Relaxed surfaces of SrAgSb (P63/mmc)

Miller indices refer to the conventional cell with roughly a = 4.8 Å, c = 8.6 Å. A slab's termination, or an adsorbate's site, needn't be the most stable one. Unless it was free, the lattice is the bulk crystal's, which may come from another functional.

A (10-11) slab (16 Ag, 16 Sb and 16 Sr atoms), relaxed in r2SCAN:
48
Lattice="9.5614 0 0 2.3904 9.604 0 0 0 30.343" pbc="T T F"
Sr 9.491 3.687 8.173
Ag 2.421 1.116 8.458
Ag 5.738 3.158 8.926
Sb 4.959 0.59 9.014
Sb 9.441 0.684 9.18
Sr 9.614 7.834 9.633
Sb 7.158 5.374 9.744
Sr 4.706 7.746 9.664
Sb 2.316 5.274 9.762
Ag 4.706 4.663 11.085
Ag 9.527 4.764 11.215
Sr 7.229 2.09 11.511
Sr 2.4 2.156 11.463
Ag 2.421 9.221 11.75
Ag 7.16 9.264 11.652
Sb 4.805 8.594 12.998
Sb 9.552 8.574 12.968
Sr 2.398 6.036 13.265
Sr 7.139 6.038 13.278
Sb 4.791 3.498 13.608
Sb 9.557 3.489 13.654
Ag 2.406 2.914 14.87
Ag 7.164 2.922 14.9
Sr 4.786 0.344 15.163
Sr 9.556 0.336 15.18
Ag 9.569 7.362 15.443
Ag 4.765 7.37 15.473
Sb 2.38 6.786 16.735
Sb 7.176 6.795 16.689
Sr 4.773 4.248 17.078
Sr 9.593 4.247 17.065
Sb 2.367 1.69 17.345
Sb 7.18 1.71 17.375
Ag 4.75 1.063 18.593
Ag 9.573 1.02 18.691
Sr 9.504 8.194 18.832
Sr 4.771 8.128 18.88
Ag 7.205 5.52 19.128
Ag 2.465 5.621 19.258
Sb 9.574 4.91 20.599
Sb 4.855 5.01 20.581
Sr 7.118 2.45 20.71
Sr 2.465 2.538 20.679
Sb 7.291 9.6 21.163
Sb 9.383 0.09 21.329
Ag 10.994 7.126 21.417
Ag 4.75 9.169 21.885
Sr 7.241 6.597 22.17

A (10-11) slab (8 Ag, 8 Sb and 8 Sr atoms), relaxed in r2SCAN with the first 9 atoms held:
24
Lattice="4.7807 0 0 2.3904 9.604 0 0 0 30.0317" pbc="T T F"
Sb 4.781 8.584 12.992
Sr 2.39 6.034 13.304
Sb 4.781 3.485 13.615
Ag 2.39 2.89 14.86
Sr 4.781 0.34 15.171
Ag 4.781 7.394 15.483
Sb 2.39 6.799 16.728
Sr 4.781 4.25 17.039
Sb 2.39 1.7 17.351
Sr 4.781 3.683 8.03
Ag 2.39 1.401 8.177
Sb 4.781 0.589 9.165
Sb 2.39 5.302 9.712
Sr 4.781 7.807 9.693
Ag 4.781 4.722 11.157
Sr 2.39 2.143 11.46
Ag 2.39 9.222 11.779
Ag 4.781 1.066 18.696
Sr 4.781 8.183 18.72
Ag 2.39 5.61 19.301
Sb 4.781 5.104 20.591
Sr 2.39 2.472 20.822
Sb 2.39 9.421 21.144
Ag 4.781 7.82 21.623

A (10-12) slab (10 Ag, 10 Sb and 10 Sr atoms), relaxed in r2SCAN:
30
Lattice="4.7807 0 0 0 11.9859 0 0 0 28.3713" pbc="T T F"
Sb 2.39 3.676 7.715
Ag 0 9.527 7.837
Sr 0 5.978 8.142
Sr 2.39 0.318 8.403
Sb 2.39 8.779 8.573
Ag 0 2.716 8.674
Ag 2.39 6.843 10.585
Sb 0 0.807 10.718
Sr 2.39 3.418 11.12
Sr 0 9.368 11.24
Sb 0 5.993 11.675
Ag 2.39 11.883 11.76
Ag 0 4.026 13.618
Sb 2.39 9.997 13.763
Sr 0 0.545 14.186
Sr 2.39 6.538 14.186
Sb 2.39 3.079 14.608
Ag 0 9.05 14.753
Ag 2.39 1.193 16.612
Sb 0 7.082 16.696
Sr 0 3.707 17.132
Sr 2.39 9.657 17.251
Sb 0 0.283 17.653
Ag 2.39 6.232 17.786
Ag 0 10.36 19.697
Sb 2.39 4.296 19.799
Sr 2.39 0.771 19.968
Sr 0 7.098 20.23
Ag 0 3.548 20.535
Sb 2.39 9.4 20.656

A (11-24) slab (14 Ag, 14 Sb and 14 Sr atoms), relaxed in r2SCAN:
42
Lattice="8.2804 0 0 0 12.9041 0 0 0 25.0315" pbc="T T F"
Sb 1.402 3.287 7.521
Sb 6.878 9.739 7.521
Sr 0.192 6.405 7.821
Sr 8.089 12.857 7.821
Ag 7.085 3.058 8.035
Ag 1.195 9.51 8.035
Ag 2.605 1.433 9.157
Ag 5.675 7.885 9.157
Sb 5.368 1.408 9.284
Sr 4.027 4.568 9.319
Sb 2.912 7.86 9.284
Sr 4.253 11.02 9.319
Sr 0.055 2.905 10.945
Sb 6.907 6.089 10.851
Ag 1.406 6.186 10.932
Sr 8.225 9.357 10.945
Sb 1.373 12.542 10.851
Ag 6.875 12.638 10.932
Sr 4.14 1.139 12.516
Sb 2.786 4.365 12.516
Ag 5.543 4.365 12.516
Sr 4.14 7.591 12.516
Ag 2.737 10.817 12.516
Sb 5.494 10.817 12.516
Ag 1.406 2.543 14.099
Sr 0.055 5.825 14.087
Ag 6.875 8.995 14.099
Sr 8.225 12.277 14.087
Sb 6.907 2.64 14.181
Sb 1.373 9.092 14.181
Sb 2.912 0.869 15.748
Sr 4.027 4.162 15.713
Sb 5.368 7.321 15.748
Sr 4.253 10.614 15.713
Ag 5.675 0.844 15.875
Ag 2.605 7.296 15.875
Ag 7.085 5.672 16.997
Ag 1.195 12.124 16.997
Sr 0.192 2.325 17.21
Sr 8.089 8.777 17.21
Sb 1.402 5.442 17.511
Sb 6.878 11.894 17.511

A (0001) slab (8 Ag, 8 Sb and 8 Sr atoms), relaxed in r2SCAN:
24
Lattice="4.7807 0 0 0 8.2804 0 0 0 32.7316" pbc="T T F"
Sr 0 8.137 8.16
Sb 2.39 1.406 9.651
Ag 0 2.805 9.77
Sb 0 5.521 9.982
Ag 2.39 6.894 10.053
Sr 2.39 4.11 11.974
Sr 0 0.023 12.095
Ag 0 5.517 14.144
Ag 2.39 1.383 14.23
Sb 0 2.759 14.192
Sb 2.39 6.907 14.21
Sr 2.39 4.166 16.346
Sr 0 8.255 16.386
Sb 2.39 1.381 18.539
Ag 0 2.758 18.501
Sb 0 5.514 18.522
Ag 2.39 6.903 18.588
Sr 2.39 4.117 20.637
Sr 0 0.03 20.758
Ag 0 5.526 22.679
Sb 2.39 6.899 22.749
Ag 2.39 1.335 22.962
Sb 0 2.734 23.081
Sr 2.39 4.284 24.571

A (10-13) slab (20 Ag, 20 Sb and 20 Sr atoms), relaxed in r2SCAN:
60
Lattice="9.5614 0 0 2.3904 15.1449 0 0 0 27.245" pbc="T T F"
Sr 9.556 0.594 7.822
Ag 4.777 3.235 8.165
Sb 2.284 2.584 8.642
Sb 7.27 2.585 8.645
Ag 9.558 4.039 9.103
Sr 2.549 6.022 9.097
Sr 7.015 6.024 9.083
Sb 2.394 9.419 9.107
Sb 7.171 9.394 9.103
Ag 9.568 8.241 9.822
Ag 4.778 8.307 9.926
Sr 4.821 11.62 9.973
Sr 9.525 11.595 9.977
Ag 2.434 0.175 10.139
Ag 7.123 0.177 10.139
Sb 2.387 14.064 10.715
Sb 7.171 14.163 10.992
Sr 4.773 2.412 11.32
Sb 9.565 5.865 11.358
Sr 9.571 2.261 11.559
Sb 4.791 5.981 11.573
Ag 2.39 4.811 12.331
Ag 7.182 4.786 12.295
Sr 2.374 8.401 12.373
Sr 7.189 8.4 12.381
Ag 7.171 11.847 12.445
Ag 2.39 11.86 12.411
Sb 4.763 10.803 13.37
Sb 9.578 10.8 13.374
Sr 4.781 14.229 13.622
Sr 9.561 14.229 13.622
Sb 2.408 2.51 13.875
Sb 7.155 2.512 13.871
Ag 4.781 1.453 14.834
Ag 9.562 1.466 14.8
Sr 4.797 4.912 14.872
Sr 9.543 4.913 14.864
Ag 4.781 8.501 14.914
Ag 9.551 8.526 14.95
Sb 2.38 7.331 15.672
Sr 7.161 11.052 15.686
Sb 7.168 7.447 15.887
Sr 2.398 10.901 15.925
Sb 2.39 14.294 16.253
Sb 7.175 14.393 16.53
Ag 4.737 13.138 17.106
Ag 9.61 13.136 17.106
Sr 2.35 1.693 17.272
Sr 7.207 1.717 17.268
Ag 2.393 5.006 17.319
Ag 7.164 5.072 17.423
Sb 4.777 3.893 18.138
Sb 9.562 3.919 18.142
Sr 4.622 7.29 18.148
Ag 7.175 9.274 18.142
Sr 9.717 7.288 18.162
Sb 4.888 10.728 18.603
Sb 9.462 10.728 18.6
Ag 2.394 10.077 19.08
Sr 7.177 12.719 19.423

A (11-20) slab (10 Ag, 10 Sb and 10 Sr atoms), relaxed in r2SCAN:
30
Lattice="8.2804 0 0 0 8.6658 0 0 0 24.9614" pbc="T T F"
Ag 4.143 0.025 7.02
Ag 4.145 4.358 7.02
Sb 5.738 2.192 7.426
Sb 2.551 6.525 7.426
Sr 0.009 0.031 7.911
Sr 8.28 4.364 7.911
Sb 1.396 2.2 10.002
Sb 6.893 6.533 10.002
Sr 4.144 0.034 10.128
Ag 6.836 2.199 10.053
Sr 4.144 4.367 10.128
Ag 1.453 6.532 10.053
Sr 0.004 0.033 12.463
Ag 2.694 2.2 12.463
Sb 5.484 2.2 12.463
Sr 0.004 4.366 12.463
Sb 2.805 6.533 12.463
Ag 5.595 6.533 12.463
Sr 4.144 0.033 14.797
Sr 4.144 4.365 14.797
Sb 1.396 2.2 14.923
Ag 6.836 2.201 14.872
Ag 1.453 6.534 14.872
Sb 6.893 6.533 14.923
Sr 8.28 0.035 17.014
Sr 0.009 4.368 17.014
Sb 5.738 2.208 17.499
Sb 2.551 6.541 17.499
Ag 4.145 0.041 17.906
Ag 4.143 4.374 17.906

A (10-12) slab (6 Ag, 6 Sb and 6 Sr atoms), relaxed in r2SCAN:
18
Lattice="4.7807 0 0 0 11.9859 0 0 0 22.3845" pbc="T T F"
Sb 2.39 3.663 7.77
Ag 0 9.559 7.782
Sr 0 5.978 8.095
Sr 2.39 0.301 8.472
Sb 2.39 8.788 8.487
Ag 0 2.723 8.751
Ag 2.39 6.868 10.491
Sb 0 0.78 10.783
Sr 2.39 3.405 11.192
Sr 0 9.398 11.192
Sb 0 6.03 11.602
Ag 2.39 11.928 11.893
Ag 0 4.088 13.634
Sr 2.39 6.509 13.912
Sb 2.39 10.008 13.897
Sr 0 0.832 14.29
Sb 2.39 3.147 14.615
Ag 0 9.237 14.602

A (10-12) slab with O added as an adsorbate (12 Ag, 1 O, 12 Sb and 12 Sr atoms), relaxed in r2SCAN with the first 20 atoms held:
37
Lattice="9.5614 0 0 0 11.9859 0 0 0 22.3845" pbc="T T F"
Sb 2.39 3.663 6.52
Sb 7.171 3.663 6.52
Ag 0 9.559 6.532
Ag 4.781 9.559 6.532
Sr 0 5.978 6.845
Sr 4.781 5.978 6.845
Sr 2.39 0.301 7.222
Sr 7.171 0.301 7.222
Sb 2.39 8.788 7.237
Sb 7.171 8.788 7.237
Ag 0 2.723 7.501
Ag 4.781 2.723 7.501
Ag 2.39 6.868 9.241
Ag 7.171 6.868 9.241
Sb 0 0.78 9.533
Sb 4.781 0.78 9.533
Sr 2.39 3.405 9.942
Sr 7.171 3.405 9.942
Sr 0 9.398 9.942
Sr 4.781 9.398 9.942
Sb 0 5.914 10.248
Sb 4.781 6.047 10.435
Ag 2.396 11.966 10.664
Ag 7.165 11.968 10.665
Ag 0 3.956 12.283
Ag 4.781 4.101 12.378
Sb 2.36 10.111 12.638
Sb 7.203 10.112 12.638
Sr 0.001 0.66 13.1
Sr 4.781 0.704 13.081
Sr 2.016 6.524 13.072
Sr 7.549 6.523 13.072
Ag 4.781 9.143 13.164
Sb 2.399 3.043 13.326
Sb 7.163 3.043 13.325
Ag 0 9.098 13.421
O 0.001 6.998 13.879

A (10-12) slab with O added as an adsorbate (12 Ag, 1 O, 12 Sb and 12 Sr atoms), relaxed in r2SCAN with the first 20 atoms held:
37
Lattice="9.5614 0 0 0 11.9859 0 0 0 22.3845" pbc="T T F"
Sb 2.39 3.663 6.52
Sb 7.171 3.663 6.52
Ag 0 9.559 6.532
Ag 4.781 9.559 6.532
Sr 0 5.978 6.845
Sr 4.781 5.978 6.845
Sr 2.39 0.301 7.222
Sr 7.171 0.301 7.222
Sb 2.39 8.788 7.237
Sb 7.171 8.788 7.237
Ag 0 2.723 7.501
Ag 4.781 2.723 7.501
Ag 2.39 6.868 9.241
Ag 7.171 6.868 9.241
Sb 0 0.78 9.533
Sb 4.781 0.78 9.533
Sr 2.39 3.405 9.942
Sr 7.171 3.405 9.942
Sr 0 9.398 9.942
Sr 4.781 9.398 9.942
Sb 4.784 6.01 10.348
Sb 9.558 6.011 10.35
Ag 2.391 11.857 10.555
Ag 7.172 0.078 10.798
Ag 4.794 4.046 12.365
Ag 9.549 4.046 12.368
Sb 2.389 9.903 12.528
Sr 2.393 6.595 12.591
Sb 7.17 9.932 12.589
Sr 7.17 6.483 12.661
Sr 0.252 0.818 13.131
Sr 4.542 0.813 13.125
Sb 7.171 2.998 13.292
Ag 4.78 9.274 13.394
Ag 9.559 9.27 13.391
Sb 2.391 3.539 13.574
O 2.396 1.529 13.8

A (10-12) slab with O added as an adsorbate (12 Ag, 1 O, 12 Sb and 12 Sr atoms), relaxed in r2SCAN with the first 20 atoms held:
37
Lattice="9.5614 0 0 0 11.9859 0 0 0 22.3845" pbc="T T F"
Sb 2.39 3.663 6.52
Sb 7.171 3.663 6.52
Ag 0 9.559 6.532
Ag 4.781 9.559 6.532
Sr 0 5.978 6.845
Sr 4.781 5.978 6.845
Sr 2.39 0.301 7.222
Sr 7.171 0.301 7.222
Sb 2.39 8.788 7.237
Sb 7.171 8.788 7.237
Ag 0 2.723 7.501
Ag 4.781 2.723 7.501
Ag 2.39 6.868 9.241
Ag 7.171 6.868 9.241
Sb 0 0.78 9.533
Sb 4.781 0.78 9.533
Sr 2.39 3.405 9.942
Sr 7.171 3.405 9.942
Sr 0 9.398 9.942
Sr 4.781 9.398 9.942
Sb -0.001 6.056 10.397
Sb 4.782 6.057 10.398
Ag 7.171 11.826 10.464
Ag 2.39 0.069 10.855
Ag 0.017 4.009 12.379
Ag 4.764 4.01 12.378
Sb 7.17 9.773 12.464
Sr 2.389 6.376 12.728
Sr 7.172 6.417 12.72
Sb 2.388 10.11 12.888
Ag 0.04 8.958 13.138
Ag 4.737 8.96 13.137
Sr 5.053 0.748 13.165
Sr 9.291 0.75 13.168
Sb 2.391 2.93 13.254
O 7.174 11.591 13.308
Sb 7.17 3.316 13.511

A (10-12) slab (12 Ag, 12 Sb and 12 Sr atoms), relaxed in r2SCAN with the first 20 atoms held:
36
Lattice="9.5614 0 0 0 11.9859 0 0 0 22.3845" pbc="T T F"
Sb 2.39 3.663 6.52
Sb 7.171 3.663 6.52
Ag 0 9.559 6.532
Ag 4.781 9.559 6.532
Sr 0 5.978 6.845
Sr 4.781 5.978 6.845
Sr 2.39 0.301 7.222
Sr 7.171 0.301 7.222
Sb 2.39 8.788 7.237
Sb 7.171 8.788 7.237
Ag 0 2.723 7.501
Ag 4.781 2.723 7.501
Ag 2.39 6.868 9.241
Ag 7.171 6.868 9.241
Sb 0 0.78 9.533
Sb 4.781 0.78 9.533
Sr 2.39 3.405 9.942
Sr 7.171 3.405 9.942
Sr 0 9.398 9.942
Sr 4.781 9.398 9.942
Sb 0 6.03 10.352
Sb 4.781 6.029 10.352
Ag 2.39 11.931 10.645
Ag 7.171 11.931 10.645
Ag 0 4.089 12.385
Ag 4.781 4.089 12.386
Sb 2.391 10.004 12.64
Sb 7.171 10.003 12.639
Sr 2.39 6.507 12.657
Sr 7.171 6.507 12.657
Sr 0 0.837 13.04
Sr 4.78 0.836 13.041
Sb 2.391 3.143 13.362
Sb 7.171 3.142 13.361
Ag 0 9.247 13.361
Ag 4.781 9.238 13.355

A (10-12) slab with S added as an adsorbate (12 Ag, 1 S, 12 Sb and 12 Sr atoms), relaxed in r2SCAN with the first 20 atoms held:
37
Lattice="9.5614 0 0 0 11.9859 0 0 0 22.3845" pbc="T T F"
Sb 2.39 3.663 6.52
Sb 7.171 3.663 6.52
Ag 0 9.559 6.532
Ag 4.781 9.559 6.532
Sr 0 5.978 6.845
Sr 4.781 5.978 6.845
Sr 2.39 0.301 7.222
Sr 7.171 0.301 7.222
Sb 2.39 8.788 7.237
Sb 7.171 8.788 7.237
Ag 0 2.723 7.501
Ag 4.781 2.723 7.501
Ag 2.39 6.868 9.241
Ag 7.171 6.868 9.241
Sb 0 0.78 9.533
Sb 4.781 0.78 9.533
Sr 2.39 3.405 9.942
Sr 7.171 3.405 9.942
Sr 0 9.398 9.942
Sr 4.781 9.398 9.942
Sb 0 5.925 10.278
Sb 4.781 6.029 10.421
Ag 2.396 0.048 10.721
Ag 7.165 0.048 10.719
Ag 4.781 4.045 12.352
Ag 0 4.092 12.447
Sb 2.309 10.032 12.563
Sb 7.251 10.034 12.562
Sr 2.253 6.504 12.926
Sr 7.311 6.504 12.924
Sr 0 0.653 13.11
Sr 4.782 0.685 13.101
Ag 4.78 9.292 13.217
Sb 2.404 2.98 13.271
Sb 7.157 2.981 13.272
Ag 9.559 8.969 13.557
S 0.002 6.731 14.52

A (10-12) slab with S added as an adsorbate (12 Ag, 1 S, 12 Sb and 12 Sr atoms), relaxed in r2SCAN with the first 20 atoms held:
37
Lattice="9.5614 0 0 0 11.9859 0 0 0 22.3845" pbc="T T F"
Sb 2.39 3.663 6.52
Sb 7.171 3.663 6.52
Ag 0 9.559 6.532
Ag 4.781 9.559 6.532
Sr 0 5.978 6.845
Sr 4.781 5.978 6.845
Sr 2.39 0.301 7.222
Sr 7.171 0.301 7.222
Sb 2.39 8.788 7.237
Sb 7.171 8.788 7.237
Ag 0 2.723 7.501
Ag 4.781 2.723 7.501
Ag 2.39 6.868 9.241
Ag 7.171 6.868 9.241
Sb 0 0.78 9.533
Sb 4.781 0.78 9.533
Sr 2.39 3.405 9.942
Sr 7.171 3.405 9.942
Sr 0 9.398 9.942
Sr 4.781 9.398 9.942
Sb 0.002 6.019 10.357
Sb 4.778 6.017 10.358
Ag 2.39 11.924 10.588
Ag 7.172 0.018 10.733
Ag 4.811 4.06 12.362
Ag 9.532 4.061 12.36
Sb 2.39 9.954 12.495
Sr 2.39 6.675 12.619
Sb 7.171 9.964 12.622
Sr 7.171 6.496 12.689
Sr 0.082 0.806 13.167
Sr 4.703 0.805 13.16
Sb 7.172 3.075 13.332
Ag 0.014 9.292 13.382
Ag 4.766 9.292 13.383
Sb 2.391 3.592 13.514
S 2.395 1.493 14.755

A (10-12) slab with S added as an adsorbate (12 Ag, 1 S, 12 Sb and 12 Sr atoms), relaxed in r2SCAN with the first 20 atoms held:
37
Lattice="9.5614 0 0 0 11.9859 0 0 0 22.3845" pbc="T T F"
Sb 2.39 3.663 6.52
Sb 7.171 3.663 6.52
Ag 0 9.559 6.532
Ag 4.781 9.559 6.532
Sr 0 5.978 6.845
Sr 4.781 5.978 6.845
Sr 2.39 0.301 7.222
Sr 7.171 0.301 7.222
Sb 2.39 8.788 7.237
Sb 7.171 8.788 7.237
Ag 0 2.723 7.501
Ag 4.781 2.723 7.501
Ag 2.39 6.868 9.241
Ag 7.171 6.868 9.241
Sb 0 0.78 9.533
Sb 4.781 0.78 9.533
Sr 2.39 3.405 9.942
Sr 7.171 3.405 9.942
Sr 0 9.398 9.942
Sr 4.781 9.398 9.942
Sb 4.784 6.008 10.388
Sb 9.558 6.009 10.389
Ag 7.171 11.838 10.655
Ag 2.39 0.642 11.094
Sb 2.392 10.09 12.203
Ag 0 3.974 12.37
Ag 4.781 3.975 12.37
Sr 2.391 6.32 12.699
Sr 7.171 6.468 12.714
Sb 7.169 9.908 12.729
Sr 4.947 0.705 13.098
Sr 9.395 0.704 13.096
Sb 2.39 2.8 13.208
Sb 7.171 3.146 13.436
Ag 0.093 9.182 13.504
Ag 4.69 9.177 13.516
S 2.394 8.56 14.482

A (10-12) slab with S added as an adsorbate (12 Ag, 1 S, 12 Sb and 12 Sr atoms), relaxed in r2SCAN with the first 20 atoms held:
37
Lattice="9.5614 0 0 0 11.9859 0 0 0 22.3845" pbc="T T F"
Sb 2.39 3.663 6.52
Sb 7.171 3.663 6.52
Ag 0 9.559 6.532
Ag 4.781 9.559 6.532
Sr 0 5.978 6.845
Sr 4.781 5.978 6.845
Sr 2.39 0.301 7.222
Sr 7.171 0.301 7.222
Sb 2.39 8.788 7.237
Sb 7.171 8.788 7.237
Ag 0 2.723 7.501
Ag 4.781 2.723 7.501
Ag 2.39 6.868 9.241
Ag 7.171 6.868 9.241
Sb 0 0.78 9.533
Sb 4.781 0.78 9.533
Sr 2.39 3.405 9.942
Sr 7.171 3.405 9.942
Sr 0 9.398 9.942
Sr 4.781 9.398 9.942
Sb 0.001 6.01 10.346
Sb 4.783 6.126 10.521
Ag 2.391 11.792 10.612
Ag 7.173 11.878 10.733
Ag 9.548 3.925 12.317
Ag 4.808 4.001 12.391
Sb 2.429 9.705 12.598
Ag 4.827 8.376 12.732
Sr 2.267 6.287 12.773
Sr 7.303 6.322 12.777
Sb 7.022 9.997 12.832
Ag 9.456 9.003 13.055
Sr 0.11 0.694 13.211
Sr 4.708 0.711 13.206
Sb 7.182 3.002 13.34
Sb 2.393 3.118 13.353
S 2.427 11.29 14.436
